Relaxed structures: Pn-3m Cu2O(110) on Pm-3m CsBr(110)

1 cell of Cu2O(110) on 1 of CsBr(110), with [001] along [001]; the film is strained by +0.7% and +0.7% in the plane and −1.2% along its normal. The learned potential PET-MAD placed the film on the substrate, for up to three pairs of terminations. DFT then relaxed up to 6 Å on each side of the interface, with the rest of the substrate held and the rest of the film rigid, and the same atoms of each slab alone.

The interface (6 Br, 6 Cs, 32 Cu and 16 O atoms), relaxed in r2SCAN+rVV10:
60
Lattice="4.2709 0 0 0 6.04 0 0 0 53.76" pbc="T T F"
Cs 0 3.019 7.232
Br 2.135 6.035 7.219
Cs 0.011 0.009 10.243
Br 2.127 3.018 10.236
Br 2.135 0 13.272
Cs 0 3.02 13.272
Cs 0 0 16.292
Br 2.135 3.02 16.292
Cs 0.009 3.017 19.267
Br 2.147 6.036 19.344
Br 2.178 3.011 22.198
Cs 0.06 6.03 22.579
Cu 1.125 3.006 24.234
O 1.903 6.02 24.988
Cu 2.873 1.481 25.412
O 3.943 2.999 25.413
Cu 2.876 4.52 25.413
Cu 0.911 6.016 26.535
Cu 0.871 2.993 26.823
O 4.206 6.011 28.109
Cu 3.151 1.476 28.188
O 2.102 2.991 28.196
Cu 3.15 4.506 28.188
Cu 0.968 2.988 29.626
Cu 0.968 6.009 29.624
Cu 3.106 1.475 31.106
O 4.152 2.988 31.106
Cu 3.105 4.501 31.105
O 2.053 6.008 31.106
Cu 0.968 2.989 32.586
Cu 0.968 6.008 32.587
Cu 3.105 1.481 34.066
O 2.053 2.989 34.067
Cu 3.106 4.495 34.068
O 4.152 6.008 34.067
Cu 0.968 2.988 35.548
Cu 0.968 6.009 35.547
Cu 3.106 1.475 37.029
O 4.152 2.988 37.028
Cu 3.105 4.501 37.027
O 2.053 6.008 37.028
Cu 0.968 2.989 38.508
Cu 0.968 6.008 38.509
Cu 3.105 1.481 39.988
O 2.053 2.989 39.989
Cu 3.106 4.495 39.989
O 4.152 6.008 39.989
Cu 0.968 2.988 41.47
Cu 0.968 6.009 41.469
Cu 3.173 1.466 42.933
Cu 3.169 4.517 42.929
O 2.092 6.014 42.9
O 4.208 2.993 42.978
Cu 0.829 6.007 44.253
Cu 1.056 2.992 44.46
Cu 3.284 1.567 45.763
Cu 3.282 4.418 45.767
O 2.185 2.992 45.886
O 4.207 6.011 45.909
Cu 1.715 6.013 46.549

The strained slab of Pn-3m Cu2O(110) alone (32 Cu and 16 O atoms), relaxed in r2SCAN+rVV10:
48
Lattice="4.2709 0 0 0 6.04 0 0 0 35.84" pbc="T T F"
Cu 1.713 2.994 6.936
O 4.201 2.991 7.513
O 2.2 6.011 7.587
Cu 3.288 1.402 7.694
Cu 3.29 4.581 7.694
Cu 1.098 6.009 9.039
Cu 0.794 2.986 9.205
Cu 3.154 1.485 10.534
Cu 3.154 4.487 10.534
O 4.207 6.006 10.486
O 2.076 2.986 10.55
Cu 0.967 2.983 11.999
Cu 0.967 6.003 11.997
Cu 3.105 1.47 13.479
O 4.15 2.983 13.479
Cu 3.103 4.495 13.478
O 2.052 6.003 13.479
Cu 0.967 2.983 14.958
Cu 0.967 6.003 14.96
Cu 3.103 1.475 16.439
O 2.052 2.983 16.44
Cu 3.105 4.49 16.44
O 4.15 6.003 16.44
Cu 0.967 2.983 17.921
Cu 0.967 6.003 17.919
Cu 3.105 1.47 19.401
O 4.15 2.983 19.401
Cu 3.103 4.495 19.4
O 2.052 6.003 19.401
Cu 0.967 2.983 20.88
Cu 0.967 6.003 20.882
Cu 3.103 1.475 22.361
O 2.052 2.983 22.362
Cu 3.105 4.49 22.362
O 4.15 6.003 22.362
Cu 0.967 2.983 23.843
Cu 0.967 6.003 23.841
Cu 3.172 1.461 25.306
Cu 3.168 4.512 25.302
O 2.091 6.008 25.273
O 4.207 2.987 25.351
Cu 0.828 6.001 26.625
Cu 1.055 2.987 26.833
Cu 3.282 1.562 28.136
Cu 3.281 4.412 28.14
O 2.184 2.987 28.259
O 4.206 6.006 28.282
Cu 1.714 6.008 28.922
